Relaxed crystal structures

KFeF4 (Cmc21), relaxed in r2SCAN:
{"group": "Cmc2_1", "cell": {"a": 3.947, "b": 15.217, "c": 5.909}, "sites": [["K", "4a", 0, 0.1644, 0], ["Fe", "4a", 0, 0.4169, 0.0392], ["F", "4a", 0, 0.0732, 0.5532], ["F", "4a", 0, 0.3151, 0.218], ["F", "4a", 0, 0.3466, 0.7821], ["F", "4a", 0, 0.4789, 0.3427]]}

AgBaF4 (Cmc21), relaxed in r2SCAN:
{"group": "Cmc2_1", "cell": {"a": 4.216, "b": 15.903, "c": 6.029}, "sites": [["Ba", "4a", 0, 0.1666, 0], ["Ag", "4a", 0, 0.4218, 0.0427], ["F", "4a", 0, 0.0798, 0.5509], ["F", "4a", 0, 0.3083, 0.2258], ["F", "4a", 0, 0.311, 0.7582], ["F", "4a", 0, 0.4528, 0.4562]]}

RbCuF4 (Cmcm), relaxed in r2SCAN:
{"group": "Cmcm", "cell": {"a": 3.886, "b": 14.628, "c": 6.111}, "sites": [["Rb", "4c", 0, 0.3576, 0.25], ["Cu", "4c", 0, 0.0856, 0.25], ["F", "4a", 0, 0, 0], ["F", "4c", 0, 0.5772, 0.25], ["F", "8f", 0, 0.176, 0.0449]]}

NaCuF4 (Cmc21), relaxed in r2SCAN:
{"group": "Cmc2_1", "cell": {"a": 3.764, "b": 14.806, "c": 5.297}, "sites": [["Na", "4a", 0, 0.1824, 0], ["Cu", "4a", 0, 0.4129, 0.0409], ["F", "4a", 0, 0.0876, 0.5496], ["F", "4a", 0, 0.31, 0.241], ["F", "4a", 0, 0.3413, 0.7567], ["F", "4a", 0, 0.4792, 0.3504]]}

LiCuF4 (Cmc21), relaxed in r2SCAN:
{"group": "Cmc2_1", "cell": {"a": 3.723, "b": 14.553, "c": 5.081}, "sites": [["Li", "4a", 0, 0.2143, 0], ["Cu", "4a", 0, 0.4101, 0.1048], ["F", "4a", 0, 0.0942, 0.6209], ["F", "4a", 0, 0.3008, 0.3042], ["F", "4a", 0, 0.3344, 0.8126], ["F", "4a", 0, 0.4788, 0.4199]]}
